Relaxed surfaces of HgSe (P63mc)

Miller indices refer to the conventional cell with roughly a = 4.4 Å, c = 7.2 Å. A slab's termination, or an adsorbate's site, needn't be the most stable one. Unless it was free, the lattice is the bulk crystal's, which may come from another functional.

A (11-20) slab (14 Hg and 14 Se atoms), relaxed in r2SCAN:
28
Lattice="7.15 0 0 0 7.572 0 0 0 27.255" pbc="T T F"
Se 6.237 2.403 6.909
Se 2.662 5.169 6.909
Hg 3.814 2.966 7.615
Hg 0.239 4.606 7.615
Hg 7.083 1.29 9.15
Hg 3.508 6.282 9.15
Se 2.641 1.268 9.273
Se 6.216 6.304 9.273
Se 6.231 2.501 11.415
Se 2.656 5.071 11.415
Hg 3.538 2.538 11.471
Hg 7.113 5.034 11.471
Se 2.645 1.258 13.628
Hg 7.104 1.281 13.628
Hg 3.529 6.291 13.628
Se 6.22 6.314 13.628
Hg 3.538 2.538 15.784
Se 6.231 2.501 15.84
Hg 7.113 5.034 15.784
Se 2.656 5.071 15.84
Se 2.641 1.268 17.982
Se 6.216 6.304 17.982
Hg 7.083 1.29 18.105
Hg 3.508 6.282 18.105
Hg 3.814 2.966 19.64
Hg 0.239 4.606 19.64
Se 6.237 2.403 20.346
Se 2.662 5.169 20.346

A (21-30) slab (16 Hg and 16 Se atoms), relaxed in r2SCAN:
32
Lattice="7.15 0 0 0 11.5664 0 0 0 24.6338" pbc="T T F"
Se 2.685 9.214 6.933
Se 6.227 6.476 7.465
Hg 0.282 8.74 7.703
Hg 3.803 7.187 8.052
Se 2.706 1.748 8.242
Hg 3.325 10.852 8.942
Se 6.133 10.686 9.012
Hg 0.31 1.363 9.065
Hg 0.003 5.791 9.845
Se 2.677 5.708 9.933
Hg 3.506 3.063 10.346
Se 6.21 3.285 10.382
Se 2.62 9.901 11.345
Hg 7.058 9.868 11.423
Hg 3.477 7.373 11.843
Se 6.202 7.373 11.841
Se 2.627 2.541 12.793
Hg 7.052 2.541 12.79
Hg 3.483 0.046 13.21
Se 6.195 0.013 13.289
Se 2.635 6.629 14.252
Hg 7.081 6.851 14.288
Se 6.252 4.206 14.701
Hg 3.578 4.123 14.789
Hg 3.885 8.551 15.569
Se 2.558 10.794 15.622
Hg 6.9 10.628 15.691
Se 6.281 8.166 16.392
Hg 0.228 2.727 16.582
Hg 3.857 1.174 16.931
Se 2.651 3.438 17.169
Se 6.26 0.7 17.701

A (10-10) slab (8 Hg and 8 Se atoms), relaxed in r2SCAN:
16
Lattice="4.3717 0 0 0 7.15 0 0 0 26.7599" pbc="T T F"
Se 2.186 2.766 6.848
Hg 2.186 0.372 7.731
Hg 0 3.358 8.209
Se 0 6.176 8.37
Se 0 2.639 10.804
Hg 0 7.081 10.912
Hg 2.186 3.566 12.018
Se 2.186 6.238 12.187
Se 2.186 2.663 14.573
Hg 2.186 7.141 14.742
Hg 0 3.506 15.848
Se 0 6.214 15.955
Se 0 2.601 18.39
Hg 0 6.933 18.551
Hg 2.186 3.947 19.029
Se 2.186 6.341 19.912

A (10-12) slab (24 Hg and 24 Se atoms), relaxed in r2SCAN with the first 22 atoms held:
48
Lattice="8.7433 0 0 0 10.4143 0 0 0 29.7358" pbc="T T F"
Hg 0 1.238 11.402
Hg 4.372 1.238 11.402
Se 2.186 10.124 11.622
Se 6.558 10.124 11.622
Hg 0 5.527 12.269
Hg 4.372 5.527 12.269
Se 0 3.082 13.355
Se 4.372 3.082 13.355
Hg 2.186 8.899 14.001
Hg 6.558 8.899 14.001
Se 0 7.372 14.222
Se 4.372 7.372 14.222
Hg 2.186 2.775 14.868
Hg 6.558 2.775 14.868
Se 2.186 0.329 15.954
Se 6.558 0.329 15.954
Hg 0 6.147 16.601
Hg 4.372 6.147 16.601
Se 2.186 4.619 16.821
Se 6.558 4.619 16.821
Hg 0 0.022 17.467
Hg 4.372 0.022 17.467
Se 4.372 8.223 7.833
Se 0 8.458 8.066
Hg 0 0.469 8.261
Se 4.372 2.143 8.805
Se 0 2.799 9.075
Hg 2.425 8.619 9.357
Hg 6.318 8.619 9.357
Hg 2.619 3.819 9.553
Hg 6.124 3.819 9.553
Se 2.171 5.971 10.783
Se 6.572 5.971 10.783
Se 0 7.982 18.588
Se 4.372 7.991 18.55
Se 0 2.017 19.31
Hg 2.291 3.517 19.27
Hg 6.453 3.517 19.27
Se 4.372 1.844 19.43
Hg 2.226 7.733 20.155
Hg 6.517 7.733 20.155
Hg 0 0.239 21.195
Se 2.45 5.248 21.29
Se 6.293 5.248 21.29
Hg 4.372 0.052 21.411
Hg 0 5.238 21.398
Se 2.114 9.474 22.179
Se 6.629 9.474 22.179
